Relaxed surfaces of Pb2TiO6 (P42/mnm)

Miller indices refer to the conventional cell with roughly a = 4.8 Å, c = 9.7 Å. A slab's termination, or an adsorbate's site, needn't be the most stable one. Unless it was free, the lattice is the bulk crystal's, which may come from another functional.

A (110) slab (36 O, 12 Pb and 6 Ti atoms), relaxed in r2SCAN+U:
54
Lattice="6.8487 0 0 0 9.8052 0 0 0 24.4348" pbc="T T F"
O 0 0 7.424
O 0 3.416 7.538
O 0 6.389 7.538
Ti 0 4.903 8.542
O 2.076 4.903 8.513
O 4.773 4.903 8.513
O 2.204 1.496 8.641
O 4.644 1.496 8.641
O 2.204 8.309 8.641
O 4.644 8.309 8.641
Pb 0 1.628 8.719
Pb 0 8.177 8.719
Pb 3.424 3.258 8.808
Pb 3.424 6.547 8.808
Ti 3.424 0 8.985
O 0 3.339 10.091
O 0 6.467 10.091
O 0 0 10.27
O 3.424 0 10.782
O 3.424 3.402 10.917
O 3.424 6.403 10.917
Ti 0 0 12.217
O 1.326 1.496 12.217
O 5.523 1.496 12.217
Pb 3.424 1.682 12.217
Pb 0 3.284 12.217
O 1.488 4.903 12.217
Ti 3.424 4.903 12.217
O 5.361 4.903 12.217
Pb 0 6.521 12.217
Pb 3.424 8.123 12.217
O 1.326 8.309 12.217
O 5.523 8.309 12.217
O 3.424 3.402 13.518
O 3.424 6.403 13.518
O 3.424 0 13.653
O 0 0 14.164
O 0 3.339 14.344
O 0 6.467 14.344
Ti 3.424 0 15.449
Pb 3.424 3.258 15.627
Pb 3.424 6.547 15.627
Pb 0 1.628 15.716
Pb 0 8.177 15.716
O 2.204 1.496 15.794
O 4.644 1.496 15.794
O 2.204 8.309 15.794
O 4.644 8.309 15.794
Ti 0 4.903 15.892
O 2.076 4.903 15.922
O 4.773 4.903 15.922
O 0 3.416 16.896
O 0 6.389 16.896
O 0 0 17.011

A (100) slab (36 O, 12 Pb and 6 Ti atoms), relaxed in r2SCAN+U:
54
Lattice="4.8428 0 0 0 9.8052 0 0 0 28.8477" pbc="T T F"
O 0.613 4.903 7.194
O 0.743 1.469 7.427
O 0.743 8.336 7.427
Ti 0.269 0 8.388
Pb 0.03 3.252 8.359
Pb 0.03 6.553 8.359
O 3.805 1.546 9.157
O 3.805 8.259 9.157
O 3.682 4.903 9.269
O 1.415 0 9.83
O 1.48 3.399 9.934
O 1.48 6.407 9.934
Pb 2.504 1.648 10.815
Ti 2.414 4.903 10.757
Pb 2.504 8.157 10.815
O 3.391 3.422 11.674
O 3.391 6.383 11.674
O 3.528 0 11.789
O 1.077 4.903 12.236
O 0.972 1.521 12.31
O 0.972 8.284 12.31
Ti 0.063 0 13.212
Pb 0.049 3.284 13.213
Pb 0.049 6.522 13.213
O 3.986 1.516 14.091
O 3.986 8.289 14.091
O 3.87 4.903 14.245
O 1.449 0 14.602
O 1.565 3.387 14.757
O 1.565 6.418 14.757
Pb 2.47 1.619 15.635
Ti 2.485 4.903 15.636
Pb 2.47 8.186 15.635
O 3.393 3.382 16.538
O 3.393 6.423 16.538
O 3.499 0 16.612
O 1.107 4.903 17.058
O 0.97 1.481 17.173
O 0.97 8.324 17.173
Pb 0.083 3.255 18.033
Pb 0.083 6.55 18.033
Ti 4.835 0 18.091
O 3.902 1.504 18.914
O 3.902 8.301 18.914
O 3.837 4.903 19.018
O 1.261 0 19.579
O 1.383 3.356 19.691
O 1.383 6.449 19.691
Pb 2.452 1.65 20.489
Ti 2.69 4.903 20.46
Pb 2.452 8.155 20.489
O 3.165 3.434 21.42
O 3.165 6.371 21.42
O 3.035 0 21.654

A (210) slab (60 O, 20 Pb and 10 Ti atoms), relaxed in r2SCAN+U with the first 36 atoms held:
90
Lattice="9.8052 0 0 0 10.8288 0 0 0 26.2712" pbc="T T F"
Pb 1.622 1.083 11.055
Ti 4.903 1.083 11.055
Pb 8.184 1.083 11.055
O 4.903 2.963 11.682
O 1.514 3.124 11.735
O 8.291 3.124 11.735
O 0 8.036 11.852
O 3.389 7.983 12.013
O 6.416 7.983 12.013
Ti 0 4.332 12.138
Pb 3.281 4.332 12.138
Pb 6.524 4.332 12.138
O 3.389 0.68 12.263
O 6.416 0.68 12.263
O 0 0.627 12.424
O 1.514 5.539 12.54
O 8.291 5.539 12.54
O 4.903 5.701 12.594
Pb 1.622 7.58 13.221
Ti 4.903 7.58 13.221
Pb 8.184 7.58 13.221
O 4.903 9.46 13.847
O 1.514 9.621 13.901
O 8.291 9.621 13.901
O 0 3.705 14.017
O 3.389 3.651 14.179
O 6.416 3.651 14.179
Ti 0 0 14.304
Pb 3.281 0 14.304
Pb 6.524 0 14.304
O 3.389 7.178 14.429
O 6.416 7.178 14.429
O 0 7.124 14.59
O 1.514 1.208 14.706
O 8.291 1.208 14.706
O 4.903 1.369 14.76
O 4.903 1.021 7.013
O 1.467 0.922 7.277
O 8.338 0.922 7.277
O 0 5.857 7.615
O 3.417 5.872 7.731
O 6.388 5.872 7.731
Ti 0 1.81 7.843
Pb 3.244 2.075 7.768
Pb 6.561 2.075 7.768
O 1.543 3.319 7.99
O 8.262 3.319 7.99
O 4.903 3.517 8.114
Ti 4.903 5.387 8.634
Pb 1.637 5.333 8.789
Pb 8.169 5.333 8.789
O 4.903 7.54 9.21
O 1.47 7.569 9.452
O 8.336 7.569 9.452
O 0 1.488 9.693
O 3.397 1.425 9.831
O 6.408 1.425 9.831
Pb 3.261 8.638 9.984
Pb 6.545 8.638 9.984
O 3.332 5.082 10.149
O 6.473 5.082 10.149
Ti 0 8.532 10.095
O 0 4.96 10.302
O 1.515 9.905 10.259
O 8.29 9.905 10.259
O 4.903 10.033 10.292
Pb 1.635 3.236 15.431
Pb 8.17 3.236 15.431
Ti 4.903 3.109 15.583
O 0 10.162 16.155
O 1.449 5.371 16.26
O 8.356 5.371 16.26
Ti 0 6.583 16.325
O 3.372 10.142 16.33
O 6.433 10.142 16.33
O 4.903 5.201 16.403
Pb 3.244 6.533 16.446
Pb 6.561 6.533 16.446
O 3.408 2.938 16.61
O 6.397 2.938 16.61
O 0 2.849 16.694
O 1.517 7.703 17.11
O 8.288 7.703 17.11
O 4.903 7.747 17.267
Pb 1.655 9.834 17.593
Pb 8.15 9.834 17.593
Ti 4.903 9.596 17.741
O 3.44 9.725 18.785
O 6.365 9.725 18.785
O 0 9.977 18.877

A (213) slab (72 O, 24 Pb and 12 Ti atoms), relaxed in r2SCAN+U with the first 44 atoms held:
108
Lattice="10.8288 0 0 -2.1658 11.7625 0 0 0 27.4128" pbc="T T F"
O 0.627 4.943 11.237
O 3.124 3.301 11.499
O 5.128 11.013 11.521
O -1.208 7.021 11.632
O 5.539 3.746 12.17
O 1.208 7.466 12.303
O 7.866 11.517 12.281
O 3.705 5.823 12.565
O -0.68 9.934 12.633
Ti 1.083 0.1 12.804
O 7.983 1.891 12.766
Pb 4.332 2.05 12.811
Pb 7.58 4.032 12.797
Ti 0 5.981 12.804
Pb 3.249 7.931 12.811
Pb 6.497 9.913 12.797
O 2.846 10.072 12.841
O 0.68 2.029 12.974
O 7.124 6.14 13.042
O 2.963 0.446 13.326
O 9.621 4.497 13.304
O 5.289 8.217 13.437
O 1.208 4.942 13.975
O 5.701 0.95 14.087
O 7.705 8.662 14.109
O -0.627 7.02 14.371
O 5.817 11.13 14.438
Ti 7.58 1.297 14.609
O 3.651 3.087 14.571
Pb 0 3.246 14.616
Pb 3.249 5.228 14.602
Ti 6.497 7.178 14.609
Pb -1.083 9.128 14.616
Pb 2.166 11.109 14.602
O -1.485 11.268 14.647
O 7.178 3.226 14.78
O 2.792 7.336 14.848
O 9.46 1.643 15.131
O 5.289 5.694 15.11
O 0.958 9.414 15.243
O 7.705 6.138 15.781
O 1.369 2.147 15.892
O 3.374 9.858 15.914
O 5.871 8.216 16.176
O 8.033 3.575 7.44
O 7.517 4.61 8.044
O 7.836 11.029 8.286
O 6.09 9.04 8.479
O -0.437 4.399 8.666
Pb 4.43 7.641 8.88
O 8.217 7.376 9.126
Pb 0.098 11.45 9.102
Ti 7.683 9.154 9.2
O 3.51 11.432 9.154
O 4.868 3.573 9.284
Ti 8.896 3.682 9.259
Pb 0.826 6.059 9.356
O -1.054 9.583 9.399
Pb 5.578 1.717 9.463
O 7.697 2.002 9.552
O 7.664 11.184 9.606
O 2.97 5.429 9.739
O 10.032 2.416 10.332
O 5.493 6.228 10.355
O 1.417 10.155 10.354
O 8.162 4.612 10.751
Ti 4.254 4.848 10.82
O 3.713 8.752 10.755
Ti 3.262 10.579 10.881
O 1.505 0.683 10.966
Pb 8.688 0.852 11.037
Pb 7.512 6.691 10.971
Pb 1.112 2.879 11.108
Pb -0.051 8.757 11.052
O 7.281 8.85 11.106
O 4.951 0.796 11.263
O 3.712 0.601 16.15
O -0.783 4.309 16.307
Pb 5.385 10.281 16.305
Pb -0.025 0.545 16.376
O 7.158 0.714 16.447
Pb 6.548 4.403 16.361
Pb -1.015 6.468 16.442
Ti 3.235 2.58 16.532
Ti 2.243 8.311 16.593
O 2.784 4.408 16.657
O 9.164 8.548 16.662
O 5.081 3.005 17.059
O 1.004 6.931 17.058
O 7.294 10.743 17.08
O 3.527 7.731 17.674
O 9.662 1.975 17.807
O -1.199 11.157 17.861
O 7.551 3.576 18.014
Pb 0.919 11.442 17.95
Pb 5.671 7.1 18.057
O 1.63 9.587 18.129
Ti 9.643 4.005 18.213
Ti 8.43 9.477 18.153
O 2.987 1.727 18.259
Pb 6.4 1.71 18.311
O 9.109 5.784 18.287
Pb 2.068 5.519 18.532
O 6.935 8.76 18.747
O 0.407 4.119 18.934
O 9.49 2.131 19.127
O -1.02 8.549 19.369
O -1.536 9.584 19.973
